Relaxed structures from a DFT study of the reaction H* + H* → H2(g) (recombinative desorption) at two bonded surface atoms (Ga-H and N-H) on otherwise clean Al0.25Ga0.75N(10-10)

They can include metastable forms and reference structures, such as a clean host or a free molecule. Learned potentials proposed many of the starting structures, and made any amorphous part.

A slab (Al11Ga37H18N48), relaxed in r2SCAN+rVV10 with the first 48 atoms held:
114
Lattice="12.6345 0 0 0 10.2476 0 0 0 22.5" pbc="T T F"
H 0 4.611 6
H 3.159 4.614 6.01
H 6.317 4.614 6.01
H 9.476 4.614 6.01
H 0 9.738 6.01
H 3.159 9.735 6
H 6.317 9.738 6.01
H 9.476 9.738 6.01
H 0 2.264 6.539
H 3.159 2.264 6.539
H 6.317 2.264 6.539
H 9.476 2.264 6.539
H 0 7.388 6.539
H 3.159 7.388 6.539
H 6.317 7.388 6.539
H 9.476 7.388 6.539
Ga 0 0 7.495
Al 3.159 0 7.495
Ga 6.317 0 7.495
Ga 9.476 0 7.495
N 0 1.936 7.495
N 3.159 1.936 7.495
N 6.317 1.936 7.495
N 9.476 1.936 7.495
Al 0 5.124 7.495
Ga 3.159 5.124 7.495
Ga 6.317 5.124 7.495
Ga 9.476 5.124 7.495
N 0 7.06 7.495
N 3.159 7.06 7.495
N 6.317 7.06 7.495
N 9.476 7.06 7.495
Ga 1.579 2.562 8.406
Al 4.738 2.562 8.406
Ga 7.897 2.562 8.406
Al 11.055 2.562 8.406
N 1.579 4.498 8.406
N 4.738 4.498 8.406
N 7.897 4.498 8.406
N 11.055 4.498 8.406
Ga 1.579 7.686 8.406
Ga 4.738 7.686 8.406
Ga 7.897 7.686 8.406
Ga 11.055 7.686 8.406
N 1.579 9.622 8.406
N 4.738 9.622 8.406
N 7.897 9.622 8.406
N 11.055 9.622 8.406
N 1.624 1.941 10.246
N 4.706 1.949 10.177
N 7.88 1.913 10.225
N 11.055 1.929 10.176
Al 4.744 5.073 10.206
Al 7.885 5.083 10.213
Ga 11.046 5.093 10.249
N 1.576 7.027 10.228
N 4.742 6.98 10.214
N 7.93 6.997 10.227
N 11.022 7.053 10.243
Ga 1.58 10.226 10.249
Ga 4.741 10.229 10.244
Ga 11.045 10.207 10.249
Ga 1.592 5.07 10.25
Ga 7.9 10.206 10.25
Ga 0.005 2.559 11.105
Al 3.191 2.551 11.118
Ga 6.282 2.566 11.125
Ga 9.47 2.569 11.096
N 3.22 4.444 11.12
N 6.306 4.529 11.123
N 9.426 4.5 11.126
Ga 3.167 7.686 11.096
Ga 6.326 7.676 11.086
Al 9.468 7.666 11.099
Ga 12.627 7.69 11.113
N -0.001 4.49 11.177
N 9.475 9.548 11.152
N -0.001 9.621 11.175
N 3.161 9.606 11.154
N 6.313 9.612 11.181
N 3.191 1.937 12.915
N 9.439 7.047 12.939
N 6.292 1.862 12.959
N 9.469 1.887 12.98
N 12.626 1.901 12.999
Ga 3.146 5.063 12.988
Al 6.349 5.082 12.954
N 0.001 7.023 13.006
N 3.168 7.004 12.986
N 6.345 6.969 12.987
Al 6.332 10.216 13.038
Ga 0.003 5.086 13.1
Ga 9.453 5.094 13.054
Ga 3.169 10.242 13.067
Ga 9.446 10.186 13.075
Ga 12.627 10.212 13.102
Ga 1.606 2.684 13.612
Ga 7.863 2.685 13.601
Ga 11.04 2.705 13.643
Ga 1.592 7.835 13.643
Ga 4.762 7.838 13.584
Al 7.882 7.793 13.582
Ga 11.035 7.823 13.63
N 4.791 4.464 13.801
N 7.838 4.486 13.821
N 7.844 9.535 13.803
N 4.782 9.617 13.807
N 1.607 4.479 13.896
N 11.032 4.499 13.894
N 1.594 9.623 13.902
N 11.037 9.608 13.913
Ga 4.743 2.492 13.992
H 4.786 4.779 14.771
H 4.706 2.115 15.49

A slab (Al11Ga37H16N48), relaxed in r2SCAN+rVV10 with the first 48 atoms held:
112
Lattice="12.6345 0 0 0 10.2476 0 0 0 22.5" pbc="T T F"
H 0 4.611 6
H 3.159 4.614 6.01
H 6.317 4.614 6.01
H 9.476 4.614 6.01
H 0 9.738 6.01
H 3.159 9.735 6
H 6.317 9.738 6.01
H 9.476 9.738 6.01
H 0 2.264 6.539
H 3.159 2.264 6.539
H 6.317 2.264 6.539
H 9.476 2.264 6.539
H 0 7.388 6.539
H 3.159 7.388 6.539
H 6.317 7.388 6.539
H 9.476 7.388 6.539
Ga 0 0 7.495
Al 3.159 0 7.495
Ga 6.317 0 7.495
Ga 9.476 0 7.495
N 0 1.936 7.495
N 3.159 1.936 7.495
N 6.317 1.936 7.495
N 9.476 1.936 7.495
Al 0 5.124 7.495
Ga 3.159 5.124 7.495
Ga 6.317 5.124 7.495
Ga 9.476 5.124 7.495
N 0 7.06 7.495
N 3.159 7.06 7.495
N 6.317 7.06 7.495
N 9.476 7.06 7.495
Ga 1.579 2.562 8.406
Al 4.738 2.562 8.406
Ga 7.897 2.562 8.406
Al 11.055 2.562 8.406
N 1.579 4.498 8.406
N 4.738 4.498 8.406
N 7.897 4.498 8.406
N 11.055 4.498 8.406
Ga 1.579 7.686 8.406
Ga 4.738 7.686 8.406
Ga 7.897 7.686 8.406
Ga 11.055 7.686 8.406
N 1.579 9.622 8.406
N 4.738 9.622 8.406
N 7.897 9.622 8.406
N 11.055 9.622 8.406
N 1.615 1.933 10.242
N 4.707 1.95 10.184
N 7.89 1.905 10.223
N 11.055 1.927 10.175
Al 4.742 5.069 10.217
Al 7.887 5.089 10.215
Ga 11.047 5.095 10.246
N 1.576 7.031 10.228
N 4.741 6.979 10.214
N 7.931 7.001 10.228
N 11.022 7.054 10.242
Ga 4.742 10.225 10.246
Ga 11.046 10.206 10.249
Ga 1.595 5.074 10.253
Ga 1.58 10.218 10.251
Ga 7.898 10.196 10.253
Ga 0 2.561 11.103
Al 3.169 2.564 11.089
Ga 6.307 2.585 11.089
Ga 9.476 2.571 11.095
N 3.207 4.447 11.121
N 6.319 4.534 11.122
N 9.429 4.5 11.12
Ga 3.169 7.676 11.104
Ga 6.323 7.666 11.095
Al 9.468 7.666 11.1
Ga 12.627 7.689 11.114
N 12.631 4.49 11.172
N 9.476 9.548 11.154
N -0.001 9.62 11.176
N 3.164 9.602 11.159
N 6.31 9.607 11.187
N 3.166 1.911 12.912
N 9.441 7.047 12.938
N 6.321 1.838 12.961
N 9.472 1.883 12.977
N 12.626 1.897 12.995
Al 6.316 5.086 13.008
Ga 9.455 5.095 13.045
N -0.001 7.024 13.005
N 3.168 7.014 12.992
N 6.344 6.977 12.99
Al 6.331 10.189 13.047
Ga 0.001 5.088 13.092
Ga 3.18 5.073 13.054
Ga 3.174 10.213 13.073
Ga 9.447 10.182 13.076
Ga 12.628 10.209 13.102
Ga 1.589 2.698 13.618
Ga 4.754 2.689 13.603
Ga 7.883 2.698 13.608
Ga 11.042 2.705 13.642
Ga 4.763 7.82 13.624
Al 7.884 7.785 13.589
Ga 11.035 7.822 13.632
Ga 1.589 7.83 13.65
N 4.793 4.479 13.818
N 7.848 4.49 13.815
N 7.848 9.529 13.81
N 4.782 9.614 13.839
N 1.597 4.484 13.893
N 11.032 4.498 13.887
N 1.592 9.621 13.909
N 11.038 9.608 13.915
